Relaxed point defects in LaZnPO (P4/nmm)

Each is one defect in a periodic cell, named by the atoms that it adds and removes. Nearby atoms may have rearranged, and its site needn't be the most stable one. Unless it was free, the lattice is the bulk crystal's, which may come from another functional.

One O vacancy (La16O15P16Zn16, charge +2), loosely relaxed in r2SCAN+rVV10:
63
Lattice="-8.0303 -8.0303 0 8.0303 -8.0303 0 0 -8.0303 8.8698" pbc="T T T"
O -0.999 -7.025 0.049
O -1.005 -15.055 0.051
La -3.028 -11.033 1.221
La 1.023 -11.045 1.219
La 5.001 -11.047 1.223
La 1.021 -3.004 1.22
La 1.036 -7.025 1.257
La 4.981 -7.025 1.255
La 0.852 -15.056 1.381
La -2.864 -7.024 1.379
P -1.008 -17.059 3
P -1.008 -13.052 3
P 3.016 -13.08 2.969
P -5.017 -13.035 2.983
P -5.014 -8.999 2.967
P -0.997 -9.031 2.999
P 3.013 -9.046 2.983
P -0.997 -5.019 2.999
Zn -1.004 -19.07 4.436
Zn 1.012 -17.055 4.425
Zn -3.017 -13.052 4.427
Zn 1.012 -13.057 4.428
Zn 5.022 -13.056 4.428
Zn 3.009 -11.064 4.413
Zn -5.02 -11.016 4.407
Zn -1.004 -11.041 4.437
Zn -3.008 -9.025 4.426
Zn 1.014 -9.031 4.425
Zn 5.014 -9.031 4.427
Zn 3.009 -7.026 4.431
Zn 1.014 -5.019 4.425
Zn -1.032 -15.056 4.478
Zn 3.014 -15.056 4.451
Zn -0.977 -7.025 4.479
P 1.007 -19.063 5.865
P -3.053 -15.056 5.905
P 0.99 -15.057 5.881
P 5.033 -15.056 5.884
P -3.009 -11.033 5.866
P 1.005 -11.046 5.868
P 5.023 -11.048 5.867
P 1.043 -7.025 5.9
La -5.015 -17.213 7.482
La -5.017 -12.898 7.48
La -0.993 -21.097 7.641
La -1.004 -17.045 7.644
La 3.016 -17.03 7.605
La -1.003 -13.066 7.643
La 3.016 -13.08 7.604
La -0.993 -9.012 7.642
O 3.016 -19.067 8.819
O 3.016 -11.044 8.82
O 1.13 -21.203 8.865
O -3.006 -21.073 8.864
O -1 -19.073 8.866
O 1 -17.067 8.865
O 5.025 -17.067 8.864
O -6.899 -16.938 8.864
O -3.135 -16.936 8.866
O 3.013 -15.055 8.867
O -3.134 -13.173 8.862
O 1.002 -13.043 8.866
O -1.001 -11.038 8.865

One P vacancy (La16O16P15Zn16, charge +3), loosely relaxed in r2SCAN+rVV10:
63
Lattice="-8.0303 -8.0303 0 8.0303 -8.0303 0 0 -8.0303 8.8698" pbc="T T T"
O -1.009 -15.057 0.012
O -3.005 -13.042 0.016
O 1.004 -13.042 0.011
O -5.009 -11.034 0.022
O -1.008 -11.043 0.015
O 3.024 -11.047 0.022
O -7.028 -9.04 0.01
O -3.012 -9.042 0.015
O 5.023 -9.042 0.018
O -5.008 -7.026 0.011
O -3.011 -5.011 0.015
O -1.01 -3.01 0.015
La 1.005 -15.056 1.243
La 1.006 -11.011 1.209
La -2.98 -7.027 1.21
La 1.003 -7.028 1.182
La 4.989 -7.025 1.214
La 1.004 -3.042 1.209
La -3.011 -11.042 1.26
La 5.021 -11.044 1.264
P -5.012 -13.039 2.993
P -5.038 -8.999 3.048
P -1.009 -9.042 2.993
P 3.019 -9.043 2.993
P -1.009 -5.013 2.993
P -0.978 -17.04 3.052
P -0.975 -13.073 3.054
P 2.993 -13.088 3.05
Zn 1.011 -17.298 4.272
Zn -1.241 -15.056 4.279
Zn 3.242 -15.059 4.293
Zn 1.014 -12.822 4.28
Zn 1.008 -9.019 4.396
Zn -0.982 -7.026 4.395
Zn 2.994 -7.025 4.397
Zn 1.008 -5.032 4.398
Zn -3.045 -13.018 4.464
Zn 5.06 -13.027 4.464
Zn -4.993 -11.076 4.479
Zn 7.004 -11.082 4.483
Zn -1.027 -11.003 4.484
Zn 3.04 -11.008 4.478
Zn -2.972 -9.059 4.462
Zn 4.986 -9.067 4.461
P 1.007 -19.025 5.883
P -2.963 -15.059 5.885
P 4.974 -15.058 5.893
P 1.009 -11.088 5.882
P -3.01 -11.041 5.906
P 5.022 -11.043 5.906
P 1.007 -7.026 5.868
La -0.987 -21.092 7.643
La -5.026 -17.053 7.645
La -1.05 -17.112 7.631
La 3.066 -17.117 7.634
La -5.025 -13.059 7.644
La -1.05 -13.001 7.631
La 3.066 -12.994 7.638
La -0.989 -9.023 7.644
O 1.007 -17.05 8.783
O -0.985 -15.057 8.786
O 2.999 -15.057 8.787
O 1.006 -13.064 8.785

One P vacancy (La16O16P15Zn16, charge -1), loosely relaxed in r2SCAN+rVV10:
63
Lattice="-8.0303 -8.0303 0 8.0303 -8.0303 0 0 -8.0303 8.8698" pbc="T T T"
O -0.997 -15.056 0.008
O 3.023 -11.054 0.028
O 5.038 -9.045 0.034
O -5.021 -7.024 0.004
O -3.022 -5.01 0.032
O -1.01 -3.006 0.023
La -3.01 -11.041 1.197
La 0.98 -11.029 1.214
La -3.014 -7.047 1.231
La 1.002 -7.029 1.182
La 5.02 -7.014 1.235
La 1.019 -3.02 1.217
La 1.003 -15.056 1.274
La 5.02 -11.043 1.271
P -1.07 -12.929 2.88
P -4.952 -9.111 2.9
P -5.046 -13.1 2.959
P 3.032 -9.061 2.99
P -0.968 -8.977 2.965
P -1.018 -4.994 2.987
P -0.881 -16.954 3.143
P 2.897 -13.178 3.142
Zn -0.973 -19.047 4.431
Zn -2.965 -17.015 4.423
Zn -2.984 -13.074 4.365
Zn 4.981 -13.103 4.422
Zn -5.003 -11.068 4.367
Zn 2.976 -11.079 4.428
Zn -1.013 -11.004 4.375
Zn -3.022 -8.993 4.372
Zn 1.017 -9.03 4.414
Zn 1.005 -5.031 4.41
Zn 1.177 -17.004 4.54
Zn -5.019 -15.071 4.454
Zn 0.824 -13.119 4.515
Zn -0.988 -7.011 4.454
Zn -0.803 -14.938 4.73
Zn 2.803 -15.176 4.761
P -3.009 -11.037 5.827
P 5.018 -11.041 5.836
P 1.043 -19.085 5.866
P 5.073 -15.079 5.875
P -3.042 -15.025 5.865
P 0.976 -11.047 5.871
P 1.014 -7.03 5.873
La -0.991 -21.096 7.603
La -5.024 -17.051 7.606
La -1.017 -17.064 7.567
La 3.062 -17.098 7.601
La -5.014 -13.056 7.624
La 3.032 -13.053 7.565
La -1.047 -13.023 7.593
La -1.001 -9.028 7.626
O -0.998 -19.053 8.802
O -3 -17.056 8.817
O 1.009 -17.047 8.781
O -0.995 -15.053 8.797
O 3.013 -15.063 8.807
O 0.999 -13.068 8.786
O 5.008 -13.057 8.816
O 3.006 -11.061 8.81
O 1.005 -21.077 8.869
O 1.006 -9.035 8.869

One La vacancy (La15O16P16Zn16, charge -3), loosely relaxed in r2SCAN+rVV10:
63
Lattice="-8.0303 -8.0303 0 8.0303 -8.0303 0 0 -8.0303 8.8698" pbc="T T T"
O -3.028 -13.029 0.027
O -4.997 -11.06 0.033
O -1.018 -11.022 0.029
O 3.034 -11.02 0.033
O -2.989 -9.052 0.03
O 5.002 -9.054 0.028
O 1.005 -9.036 0.019
O -1.003 -7.026 0.024
O 3.019 -7.026 0.025
O -2.988 -4.998 0.029
O 1.006 -5.015 0.021
O -1.018 -3.029 0.029
La 1.005 -11.132 1.234
La -3.102 -7.024 1.234
La 1.005 -7.026 1.243
La 5.114 -7.026 1.233
La 1.005 -2.92 1.236
La -3.011 -11.042 1.263
La 5.02 -11.041 1.265
P -1.026 -17.085 2.982
P -5.019 -13.05 3.011
P -1.03 -13.026 2.98
P 3.044 -13.02 2.982
P -4.99 -9.061 2.984
P -1.001 -9.034 3.015
P 3.012 -9.033 3.011
P -1 -5.018 3.015
Zn 1.008 -13.068 4.342
Zn -2.994 -17.075 4.431
Zn 1.008 -17.043 4.351
Zn -4.999 -15.057 4.449
Zn -0.977 -15.054 4.37
Zn 2.984 -15.054 4.368
Zn -7.021 -13.034 4.433
Zn -2.996 -13.037 4.433
Zn 5.011 -13.033 4.434
Zn -3.022 -9.049 4.433
Zn 1.01 -9.049 4.431
Zn -1.018 -19.054 4.451
Zn -1.02 -11.058 4.451
Zn 3.031 -11.054 4.453
Zn -5.001 -11.028 4.452
Zn -1.021 -7.027 4.451
P 1.007 -15.054 5.842
P 1.007 -19.038 5.855
P -2.968 -15.057 5.854
P 4.979 -15.057 5.854
P 1.007 -11.077 5.853
P -3.01 -11.047 5.921
P 5.021 -11.035 5.92
P 1.009 -7.027 5.859
La -0.96 -21.119 7.67
La -1.01 -17.072 7.664
La 3.026 -17.072 7.667
La -5.052 -17.023 7.669
La -5.052 -13.09 7.672
La -1.009 -13.041 7.665
La 3.027 -13.04 7.667
La -0.961 -8.994 7.667
O 1.008 -20.919 8.732
O -4.854 -15.057 8.733
O 6.869 -15.057 8.728
O 1.008 -9.195 8.729

One interstitial O atom (La16O17P16Zn16, charge -2), loosely relaxed in r2SCAN+rVV10:
65
Lattice="-8.0303 -8.0303 0 8.0303 -8.0303 0 0 -8.0303 8.8698" pbc="T T T"
O 1.026 -13.036 0.002
O -0.995 -11.042 0.026
O -3.026 -9.053 0
O -3.029 -5.007 0.004
O -0.999 -3.014 0.025
La 1.104 -15.064 1.247
La -3.04 -11.053 1.245
La 1.028 -11.032 1.242
La 4.997 -11.032 1.238
La -3.111 -7.036 1.247
La 0.999 -7.031 1.223
La 5.024 -7.033 1.22
La 1.032 -3.021 1.247
O 3.007 -15.106 2.445
P -0.99 -17.074 2.981
P -5.013 -13.186 2.979
P -0.994 -13.032 2.983
P -1.014 -9.042 2.984
P 3.016 -8.947 2.974
P -1.012 -5.003 2.985
P -5.018 -9.555 3.121
P 3.014 -12.565 3.15
Zn -0.985 -19.055 4.442
Zn 1.09 -17.114 4.406
Zn -2.978 -17.039 4.399
Zn -0.96 -15.059 4.405
Zn 3.015 -14.857 4.354
Zn -2.981 -13.088 4.412
Zn 1.021 -12.952 4.425
Zn 5.008 -12.953 4.427
Zn -1.023 -11.024 4.443
Zn -3.092 -9.083 4.406
Zn 0.982 -9.005 4.395
Zn -1.042 -7.029 4.412
Zn 3.017 -7.048 4.424
Zn 0.985 -5.058 4.405
Zn -5.016 -11.326 4.543
Zn 3.014 -10.782 4.572
P 1.046 -15.054 5.792
P 4.986 -15.055 5.796
P 0.968 -19.128 5.922
P -2.969 -15.064 5.86
P -2.969 -11.097 5.926
P 0.957 -10.98 5.929
P 5.073 -10.982 5.934
P 0.978 -7.033 5.857
La -0.983 -21.074 7.641
La -5.014 -17.081 7.582
La -1.005 -17.067 7.646
La 3.018 -17.06 7.58
La 3.016 -13.055 7.595
La -5.015 -13.038 7.575
La -1.006 -13.05 7.646
La -0.987 -9.041 7.638
O -5.014 -15.058 8.644
O 3.015 -19.049 8.829
O 1.023 -17.06 8.847
O 5.005 -17.064 8.844
O -0.966 -15.058 8.833
O 3.016 -15.06 8.838
O 6.995 -15.058 8.826
O 5.008 -13.057 8.85
O 3.014 -11.07 8.829
O 1.019 -13.059 8.853
O 1.022 -9.051 8.865

One interstitial P atom (La16O16P17Zn16, charge +1), loosely relaxed in r2SCAN+rVV10:
65
Lattice="-8.0303 -8.0303 0 8.0303 -8.0303 0 0 -8.0303 8.8698" pbc="T T T"
O -0.971 -7.037 0.024
O 0.999 -9.061 0.068
O 3.024 -7.04 0.084
O -3.021 -5.028 0.084
O 0.998 -5.011 0.1
O -1.001 -2.994 0.122
O 3.023 -11.158 0.181
O 5.099 -9.068 0.185
La 0.969 -15.067 1.193
La -2.979 -11.077 1.157
La -2.961 -7.098 1.164
La 0.951 -11.08 1.282
La 1.015 -7.039 1.286
La 5.034 -6.998 1.296
La 1.051 -3.02 1.264
La 5.045 -11.089 1.406
P -4.84 -9.258 2.741
P -1.061 -13.002 2.948
P -5.031 -13.083 3.012
P 2.925 -13.008 2.956
P 3.046 -9.069 3.039
P -0.994 -9.038 3.011
P -0.883 -17.029 3.088
P -1.062 -5.045 3.061
Zn 3.187 -15.149 3.663
Zn 1.21 -17.353 4.186
Zn -0.898 -7.05 4.325
Zn -1.018 -15.002 4.399
Zn -3.002 -13.051 4.439
Zn 4.93 -13.067 4.446
Zn 0.956 -12.874 4.376
Zn -2.998 -9.11 4.389
Zn 3.006 -7.038 4.445
Zn -0.99 -19.098 4.514
Zn -2.969 -17.064 4.482
Zn -7.006 -13.059 4.474
Zn -4.944 -11.127 4.478
Zn -1.012 -11.03 4.477
Zn 3.006 -11.021 4.535
Zn 1.037 -9.014 4.474
P 2.312 -15.746 5.634
P 4.588 -15.134 5.792
P 1.056 -19.098 5.88
P -3.034 -15.043 5.887
P 5.027 -11.075 5.896
P -2.998 -11.042 5.921
P 0.984 -10.945 5.907
P 0.926 -7.014 5.901
P 0.681 -14.529 6.043
La -1.001 -21.088 7.589
La -5.014 -17.08 7.612
La -0.934 -17.045 7.595
La -5.011 -13.067 7.677
La 2.964 -13.068 7.667
La -1.046 -12.977 7.739
La -1.009 -9.068 7.683
La 3.108 -17.212 7.921
O 0.975 -21.1 8.847
O -0.972 -19.085 8.798
O -2.959 -17.09 8.761
O 7.006 -15.062 8.838
O 5.026 -13.094 8.818
O 3.015 -11.061 8.825
O -5.02 -15.08 8.868
O 0.997 -9.045 8.863

One interstitial P atom (La16O16P17Zn16, charge +3), loosely relaxed in r2SCAN+rVV10:
65
Lattice="-8.0303 -8.0303 0 8.0303 -8.0303 0 0 -8.0303 8.8698" pbc="T T T"
O -1.039 -11.058 -0.001
O -5.024 -7.028 0.049
O 0.995 -5.025 0.005
O 5.013 -5.021 0.008
O -0.981 -3.033 0.002
O 3.008 -11.116 0.118
O -5.025 -11.034 0.068
O -7.029 -9.042 0.053
O -3.021 -9.042 0.052
O 0.938 -9.037 0.092
O 5.067 -9.036 0.11
O 3.006 -7.001 0.101
La 0.945 -15.039 1.21
La -2.971 -7.006 1.208
La -3.01 -11.076 1.258
La 0.936 -11.062 1.27
La 5.073 -11.06 1.276
La 0.984 -7.004 1.29
La 5.019 -6.998 1.296
La 0.984 -3.048 1.255
P 3.001 -12.72 2.838
P -1.088 -17.112 2.948
P -0.985 -13.083 3.016
P -5.027 -13.027 3.02
P -0.946 -9.079 2.951
P 3.003 -8.991 3.011
P -1.041 -5.059 3.019
P -5.039 -8.867 3.128
Zn 3.013 -14.553 3.972
Zn 0.741 -17.255 4.338
Zn -0.959 -7.083 4.347
Zn -1.054 -15.113 4.353
Zn 1.013 -12.932 4.389
Zn 4.999 -12.938 4.396
Zn -2.773 -9.213 4.353
Zn 3.005 -7.025 4.438
Zn 0.97 -5.058 4.447
Zn -2.986 -13.092 4.451
Zn -0.961 -11.111 4.487
Zn 6.958 -11.11 4.489
Zn 3.002 -10.928 4.519
Zn 1.027 -9.05 4.459
Zn 4.986 -9.052 4.458
Zn -5.025 -11.281 4.621
P 2.985 -16.366 5.272
P 1.162 -15.069 5.734
P 4.835 -15.087 5.734
P 0.981 -19.068 5.887
P -2.963 -15.078 5.891
P 1.005 -11.055 5.927
P 5.001 -11.062 5.927
P -3.003 -11.043 5.891
P 0.943 -7.043 5.892
La -1.014 -21.079 7.635
La -1.004 -13.05 7.631
La -5.021 -17.067 7.677
La -1.021 -17.081 7.662
La -5.024 -13.064 7.681
La 3.006 -13.045 7.691
La -0.996 -9.051 7.678
La 3.014 -17.14 7.944
O -0.99 -15.058 8.847
O 6.999 -15.055 8.849
O 0.971 -21.087 8.854
O -2.991 -13.054 8.855

One interstitial P atom (La16O16P17Zn16, charge -1), loosely relaxed in r2SCAN+rVV10:
65
Lattice="-8.0303 -8.0303 0 8.0303 -8.0303 0 0 -8.0303 8.8698" pbc="T T T"
O -0.969 -15.061 0.034
O 1.013 -13.076 0.024
O 1.03 -9.055 0.042
O -6.992 -9.043 0.028
O -5.007 -7.059 0.03
O -0.976 -7.044 0.041
O 3.034 -7.048 0.033
O 1.026 -5.041 0.045
O 5.104 -9.059 0.149
O -3.053 -5.042 0.144
O -0.983 -2.973 0.147
O 3.038 -11.119 0.151
La -2.993 -11.057 1.1
La -2.987 -7.113 1.246
La 1.09 -3.042 1.244
La 1.023 -15.075 1.277
La 0.963 -11.053 1.254
La 1.024 -7.048 1.28
La 5.03 -6.988 1.256
La 5.038 -11.061 1.414
P -1.115 -12.928 2.859
P -4.859 -9.197 2.851
P -0.97 -17.021 3.041
P -5.016 -13.096 2.983
P 3.034 -9.072 3.013
P -0.963 -9.03 2.987
P -0.986 -5.023 3.005
P 3.007 -13.128 3.052
Zn 1.087 -17.373 4.179
Zn 0.956 -12.803 4.223
Zn 3.278 -15.18 4.278
Zn -1.212 -14.965 4.285
Zn -3.033 -13.038 4.433
Zn -4.964 -11.109 4.436
Zn -1.017 -11.017 4.441
Zn -2.947 -9.087 4.434
Zn -0.974 -19.109 4.485
Zn -3.005 -17.07 4.478
Zn 5.062 -13.084 4.472
Zn 3.025 -11.049 4.487
Zn 1.025 -8.994 4.476
Zn 2.975 -7.051 4.461
Zn -0.924 -7.044 4.46
Zn 1.03 -5.11 4.473
P 1.69 -15.887 5.776
P 0.376 -14.316 5.825
P 1.064 -19.23 5.852
P 5.177 -15.105 5.873
P -3.124 -15.048 5.871
P -2.99 -11.062 5.914
P 5.045 -11.064 5.883
P 0.992 -10.934 5.862
P 1.027 -7.049 5.925
La -0.965 -21.118 7.593
La -5.003 -17.068 7.596
La -0.892 -17.011 7.554
La 2.955 -13.142 7.556
La -5.008 -13.086 7.69
La -0.959 -9.036 7.693
La 3.147 -17.186 7.801
La -1.087 -12.967 7.8
O -0.957 -19.062 8.762
O -2.957 -17.068 8.751
O 5.013 -13.092 8.765
O 3.015 -11.092 8.756

One interstitial La atom (La17O16P16Zn16, charge +3), loosely relaxed in r2SCAN+rVV10:
65
Lattice="-8.0303 -8.0303 0 8.0303 -8.0303 0 0 -8.0303 8.8698" pbc="T T T"
O 3.006 -11.045 0.034
O -3.024 -5.023 0.005
O 0.984 -13.054 0.06
O -5.023 -7.041 0.052
La 2.995 -13.059 1.047
La -3.054 -11.087 1.193
La 1.046 -6.99 1.202
La 4.975 -6.99 1.197
La 1.046 -3.057 1.199
La 0.779 -15.284 1.281
La 0.782 -10.825 1.282
La 5.224 -10.84 1.272
La -2.799 -7.239 1.273
P -1.009 -17.07 3.021
P -5.015 -13.051 2.953
P -0.968 -13.053 2.965
P 3.009 -9.061 2.977
P -5.022 -9.009 2.973
P -1.007 -9.036 3.022
P -1.034 -5.021 2.968
P 3.027 -13.046 3.673
Zn -2.967 -13.052 4.308
Zn -5.023 -11.005 4.324
Zn 3.009 -7.063 4.331
Zn 0.971 -5.022 4.306
Zn 1.012 -17.065 4.429
Zn -1.003 -15.052 4.439
Zn -1.001 -11.052 4.437
Zn 7.027 -11.051 4.437
Zn -3.018 -9.031 4.427
Zn 1.012 -9.037 4.43
Zn 5.012 -9.04 4.429
Zn -1.002 -7.021 4.437
Zn 3.013 -15.204 4.636
Zn 0.859 -13.058 4.612
Zn 5.181 -13.052 4.621
Zn 3.013 -10.893 4.646
P 1.03 -19.099 5.828
P -3.032 -15.036 5.83
P -3.032 -11.067 5.827
P 1.031 -7.004 5.831
P 0.938 -15.123 5.95
P 0.936 -10.986 5.949
P 5.091 -15.129 5.951
P 5.094 -10.975 5.955
La -4.987 -13.047 6.964
La -1.001 -17.065 7.528
La 3.016 -13.053 7.541
La -1.002 -9.039 7.523
La -0.978 -21.085 7.628
La 3.012 -17.088 7.621
La -5.02 -17.045 7.628
La -1.015 -13.054 7.627
O -1.018 -19.051 8.846
O -2.991 -17.079 8.848
O 0.984 -17.052 8.843
O 5.037 -17.058 8.847
O 3.012 -15.062 8.82
O 7.008 -15.088 8.847
O 1.006 -13.054 8.822
O 5.019 -13.054 8.814
O 3.012 -11.045 8.818
O 0.978 -9.057 8.842
O -0.986 -15.078 8.851
O -0.99 -11.028 8.851

One interstitial Zn atom (La16O16P16Zn17, charge +2), loosely relaxed in r2SCAN+rVV10:
65
Lattice="-8.0303 -8.0303 0 8.0303 -8.0303 0 0 -8.0303 8.8698" pbc="T T T"
O -3.116 -5.024 0.043
O 1.108 -13.054 0.08
O 3.008 -11.162 0.053
O -5.02 -6.917 0.082
Zn 2.984 -13.085 1.007
La -3.031 -11.061 1.212
La 1.024 -7.008 1.21
La 4.994 -7.011 1.211
La 1.022 -3.035 1.209
La 0.886 -15.174 1.277
La 5.105 -10.955 1.26
La 0.905 -10.94 1.269
La -2.903 -7.128 1.269
P -1.008 -17.071 3.007
P -0.991 -13.052 2.967
P -5.015 -13.046 2.962
P -5.018 -9.024 2.976
P -1 -9.036 3.006
P 3.012 -9.039 2.976
P -1.007 -5.02 2.965
P 3.026 -13.044 3.217
Zn 0.99 -5.019 4.35
Zn 1.006 -17.065 4.429
Zn -1.006 -15.055 4.44
Zn -2.988 -13.05 4.353
Zn -5.021 -11.017 4.376
Zn -1.001 -11.047 4.44
Zn 7.027 -11.047 4.44
Zn -3.006 -9.029 4.425
Zn 1.008 -9.033 4.432
Zn 5.02 -9.038 4.43
Zn -1 -7.024 4.439
Zn 3.008 -7.043 4.377
Zn 3.014 -15.139 4.515
Zn 0.93 -13.053 4.484
Zn 5.121 -13.052 4.49
Zn 3.013 -10.951 4.518
P -3.022 -11.055 5.849
P 1.021 -19.089 5.852
P 0.99 -15.071 5.892
P 5.041 -15.069 5.895
P -3.025 -15.042 5.853
P 0.99 -11.033 5.893
P 5.04 -11.033 5.896
P 1.022 -7.008 5.854
La -4.989 -13.035 7.201
La -1.001 -17.067 7.577
La 3.014 -17.103 7.64
La -5.02 -17.023 7.647
La -1.028 -13.053 7.63
La 3.016 -13.049 7.596
La -1.003 -9.039 7.576
La -0.954 -21.083 7.654
O -0.999 -19.069 8.85
O -3.01 -17.06 8.846
O 1.003 -17.067 8.844
O 5.018 -17.074 8.846
O -1.001 -15.06 8.846
O 3.014 -15.068 8.835
O 7.026 -15.067 8.85
O 0.995 -13.05 8.834
O 5.03 -13.05 8.834
O -1.007 -11.046 8.848
O 3.016 -11.031 8.837
O 0.998 -9.037 8.846

O in place of one La atom (La15O17P16Zn16, charge -1), loosely relaxed in r2SCAN+rVV10:
64
Lattice="-8.0303 -8.0303 0 8.0303 -8.0303 0 0 -8.0303 8.8698" pbc="T T T"
O -4.986 -11.072 0.011
O 3.045 -11.012 0.008
O -2.991 -9.055 0.022
O 0.997 -9.038 0.007
O 5.022 -9.013 0.009
O -1.015 -7.027 0.016
O -2.992 -4.999 0.022
O 0.997 -5.015 0.009
O 5.023 -5.042 0.013
O -0.958 -15.057 0.088
La 1.016 -11.116 1.213
La -3.015 -11.04 1.247
La 5.014 -11.045 1.247
La -3.117 -7.027 1.224
La 0.971 -7.028 1.233
La 1.015 -2.936 1.213
La 4.953 -7.03 1.292
O -0.675 -15.035 1.549
P -0.98 -13.004 2.944
P -0.98 -17.109 2.95
P -5.014 -13.051 2.999
P 3.054 -13.023 2.987
P -4.973 -9.056 2.985
P -0.992 -9.039 3.013
P 3.017 -9.032 3
P -0.99 -5.014 3.013
Zn 1.026 -17.033 4.319
Zn 1.021 -13.079 4.319
Zn -5.006 -15.057 4.448
Zn -0.963 -15.056 4.406
Zn 3.005 -15.053 4.367
Zn -2.97 -13.055 4.383
Zn -7.007 -13.046 4.424
Zn 5.021 -13.044 4.429
Zn 3.044 -11.052 4.432
Zn -4.987 -11.028 4.43
Zn -3.01 -9.038 4.431
Zn 1.023 -9.037 4.422
Zn 5.062 -9.033 4.386
Zn -0.989 -19.111 4.493
Zn -0.988 -10.997 4.495
Zn -1.001 -7.028 4.483
P 1.018 -19.033 5.837
P -2.964 -15.057 5.824
P 1.018 -15.056 5.825
P 1.016 -11.08 5.835
P 5.034 -15.057 5.89
P -2.981 -11.071 5.879
P 5.047 -11.016 5.883
P 1.01 -7.028 5.867
La -1.014 -17.054 7.648
La 3.011 -17.069 7.646
La -1.013 -13.061 7.65
La 3.011 -13.044 7.648
La -0.949 -21.045 7.651
La -5.044 -17.021 7.655
La -5.045 -13.095 7.655
La -0.949 -9.068 7.653
O 0.994 -20.898 8.691
O -4.86 -15.058 8.708
O 0.995 -9.216 8.69
O -1.027 -19.054 8.866
O 2.97 -15.057 8.855
O -1.027 -11.059 8.866

O in place of one La atom (La15O17P16Zn16, charge -3), loosely relaxed in r2SCAN+rVV10:
64
Lattice="-8.0303 -8.0303 0 8.0303 -8.0303 0 0 -8.0303 8.8698" pbc="T T T"
O -4.942 -11.068 0.083
O -0.977 -11.012 0.062
O 3.084 -10.993 0.058
O -2.936 -9.054 0.056
O 5.067 -9.055 0.129
O 1.051 -9.012 0.056
O -0.962 -7.028 0.053
O -2.939 -4.997 0.061
O 1.044 -5.028 0.075
O -0.975 -3.024 0.054
O -2.96 -13.011 0.184
O 3.028 -7.025 0.261
La 1.055 -11.104 1.256
La -2.961 -11.026 1.333
La 5.062 -11.04 1.306
La -3.053 -7.028 1.253
La 1.019 -7.024 1.342
La 5.186 -7.026 1.324
La 1.052 -2.931 1.272
P 3.039 -12.971 2.932
P -0.971 -13.01 3.05
P -4.98 -9.102 2.963
P -0.923 -4.992 3.029
P -0.978 -17.086 3.051
P -4.972 -13.039 3.097
P -0.948 -9.017 3.074
P 3.058 -9.036 3.098
Zn 2.928 -15.046 4.198
Zn 5.034 -12.978 4.337
Zn 1.059 -17.072 4.399
Zn -0.906 -15.055 4.434
Zn 1.062 -13.045 4.395
Zn -3.009 -9.207 4.42
Zn -0.957 -19.063 4.506
Zn -2.941 -17.106 4.508
Zn -4.926 -15.056 4.526
Zn -2.939 -13.053 4.5
Zn -6.962 -13.012 4.511
Zn -0.957 -11.062 4.527
Zn 3.061 -11.066 4.505
Zn -4.981 -11.037 4.523
Zn 1.066 -9.067 4.518
Zn -0.82 -6.993 4.483
P 5.039 -15.113 5.498
P 1.046 -19.03 5.93
P -2.89 -15.085 5.917
P 1.131 -15.055 5.86
P 1.058 -11.088 5.927
P 1.092 -7.023 5.94
P -2.966 -11.063 5.987
P 5.065 -11.126 5.959
O 4.659 -14.949 7.068
La -0.941 -21.13 7.745
La -0.951 -17.072 7.696
La -5.002 -17.039 7.717
La -5.012 -13.077 7.721
La -0.949 -13.043 7.705
La -0.918 -8.98 7.735
La 3.103 -16.989 7.75
La 3.096 -13.088 7.769
O 1.043 -20.908 8.763
O -4.812 -15.06 8.769
O 6.961 -15.055 8.819
O 1.049 -9.197 8.761

O in place of one La atom (La15O17P16Zn16, charge -5), loosely relaxed in r2SCAN+rVV10:
64
Lattice="-8.0303 -8.0303 0 8.0303 -8.0303 0 0 -8.0303 8.8698" pbc="T T T"
O 1.004 -5.005 0.042
O 1.004 -9.055 0.055
O -1.018 -7.027 0.054
O 3.034 -7.028 0.053
La 1.003 -11.151 1.212
La -3.014 -11.045 1.212
La 5.019 -11.042 1.214
La -3.118 -7.024 1.217
La 1.009 -7.026 1.244
La 5.133 -7.023 1.208
La 1.003 -2.911 1.217
P -1.135 -17.207 2.937
P -1.163 -12.888 2.938
P 3.169 -12.892 2.941
P -4.89 -9.175 2.941
P -5.039 -13.069 2.996
P -0.994 -9.011 2.997
P 3.004 -9.012 2.993
P -0.981 -5.038 2.999
O 0.997 -15.003 3.244
Zn 1.002 -16.889 4.13
Zn 1.003 -13.161 4.129
Zn -0.819 -15.038 4.231
Zn 2.819 -15.038 4.24
Zn -4.994 -15.057 4.427
Zn -7.021 -13.041 4.425
Zn -3.023 -13.021 4.427
Zn 5.036 -13.018 4.425
Zn -5.007 -11.044 4.436
Zn -1.042 -11.025 4.437
Zn 3.051 -11.023 4.434
Zn 7.015 -11.042 4.435
Zn 1.011 -9.06 4.411
Zn -3.019 -9.049 4.423
Zn 5.029 -9.048 4.424
Zn -1.021 -7.027 4.43
P 1.006 -19.048 5.807
P -2.94 -15.053 5.793
P 4.958 -15.051 5.792
P 1.007 -11.102 5.786
P 1.013 -7.043 5.844
P -3.017 -11.039 5.942
P 5.027 -11.033 5.941
P 1.007 -15.094 6.112
La -0.957 -21.114 7.629
La 2.999 -17.05 7.624
La -5.05 -17.027 7.623
La -0.982 -17.046 7.623
La -5.054 -13.086 7.631
La -0.981 -13.073 7.614
La 2.999 -13.068 7.621
La -0.964 -8.998 7.622
O 1.008 -20.935 8.703
O -4.861 -15.059 8.693
O 6.877 -15.059 8.682
O 1.007 -9.193 8.69
O -1.008 -19.048 8.849
O -2.983 -13.043 8.848
O 4.997 -13.041 8.844
O -1.005 -11.069 8.847
O 3.02 -19.05 8.855
O -2.989 -17.071 8.854
O 5 -17.074 8.851
O 3.017 -11.065 8.852
